Relaxed point defects in TlNi3Se3 (R-3)

Each is one defect in a periodic cell, named by the atoms that it adds and removes. Nearby atoms may have rearranged, and its site needn't be the most stable one. Unless it was free, the lattice is the bulk crystal's, which may come from another functional.

One Ni vacancy (Ni23Se24Tl8), relaxed in r2SCAN:
55
Lattice="-6.4711 -3.7361 8.1059 0 7.4721 8.1059 -6.4711 3.7361 -8.1059" pbc="T T T"
Tl -6.465 3.815 -3.976
Se -7.558 1.871 -1.595
Se -4.3 3.733 -1.596
Se -7.546 5.609 -1.569
Ni -5.4 1.873 -0.731
Ni -8.606 3.747 -0.696
Ni -5.391 5.594 -0.722
Ni -10.777 0.032 0.726
Ni -4.312 0.019 0.732
Ni -1.1 1.858 0.728
Ni -4.337 7.465 0.737
Ni -7.544 9.341 0.744
Ni -7.563 1.86 0.759
Ni -10.762 3.722 0.758
Ni -4.303 3.744 0.755
Se -8.623 -0.031 1.606
Se -2.163 -0.006 1.616
Se -11.894 1.875 1.605
Se -5.393 1.877 1.618
Se -8.612 3.73 1.623
Se -2.134 3.74 1.604
Se -5.396 5.6 1.607
Se -8.656 7.504 1.583
Se -5.374 9.367 1.592
Tl -9.653 5.631 3.944
Tl -6.52 7.501 3.947
Tl -9.672 1.928 3.981
Tl -3.34 5.619 3.955
Tl -6.429 0.022 4.056
Tl -3.135 1.911 4.141
Se -7.569 -1.874 6.473
Se -4.286 -0.006 6.513
Se -7.558 1.892 6.471
Se -10.817 3.735 6.49
Se -4.33 3.732 6.505
Se -7.535 5.602 6.462
Se -1.076 5.584 6.498
Se -10.776 7.501 6.47
Se -4.311 7.494 6.47
Ni -8.652 3.756 7.344
Ni -5.411 -1.858 7.356
Ni -8.608 0.013 7.358
Ni -5.404 1.851 7.362
Ni -2.171 3.733 7.383
Ni -11.851 5.631 7.354
Ni -5.379 5.628 7.354
Ni -8.625 7.456 7.356
Ni -2.164 7.456 7.36
Ni -7.563 1.894 8.834
Ni -7.532 5.596 8.823
Ni -4.336 3.734 8.856
Se -5.412 1.848 9.708
Se -8.643 3.764 9.702
Se -5.386 5.618 9.713
Tl -6.491 3.707 12.173

One Se vacancy (Ni24Se23Tl8), relaxed in r2SCAN:
55
Lattice="-6.4711 -3.7361 8.1059 0 7.4721 8.1059 -6.4711 3.7361 -8.1059" pbc="T T T"
Tl -6.452 3.426 -4.089
Se -7.547 1.83 -1.652
Se -4.3 3.739 -1.638
Se -7.535 5.582 -1.647
Ni -8.598 3.706 -0.766
Ni -5.386 5.605 -0.765
Ni -5.413 1.9 -0.746
Ni -10.849 -0.021 0.717
Ni -4.305 0.064 0.723
Ni -7.534 1.849 0.735
Ni -1.104 1.88 0.712
Ni -10.766 3.682 0.705
Ni -4.291 3.759 0.716
Ni -7.565 5.612 0.705
Ni -4.365 7.454 0.699
Ni -7.537 9.338 0.693
Se -8.671 -0.02 1.59
Se -2.147 -0.007 1.584
Se -11.901 1.851 1.6
Se -5.385 1.914 1.615
Se -8.609 3.726 1.587
Se -2.134 3.777 1.596
Se -5.427 5.592 1.592
Se -8.612 7.488 1.585
Se -5.403 9.304 1.594
Tl -6.457 -0.044 3.984
Tl -9.767 1.906 4.035
Tl -3.149 1.886 4.01
Tl -9.601 5.746 3.956
Tl -3.494 5.781 4.006
Tl -7.424 5.583 6.298
Se -7.511 1.861 6.425
Se -10.845 3.749 6.399
Se -4.297 3.681 6.425
Se -1.092 5.591 6.446
Se -10.822 7.47 6.427
Se -4.311 7.562 6.433
Se -7.568 -1.877 6.463
Se -4.286 -0.034 6.458
Ni -5.409 -1.876 7.342
Ni -8.607 0.016 7.339
Ni -5.372 1.829 7.335
Ni -8.784 3.512 7.349
Ni -2.154 3.719 7.333
Ni -11.875 5.606 7.331
Ni -2.174 7.456 7.334
Ni -5.04 5.616 7.373
Ni -8.768 7.636 7.399
Ni -7.503 1.881 8.812
Ni -4.291 3.669 8.814
Ni -7.504 5.622 8.966
Se -8.645 3.751 9.637
Se -5.359 1.81 9.698
Se -5.316 5.592 9.67
Tl -6.514 3.678 12.102
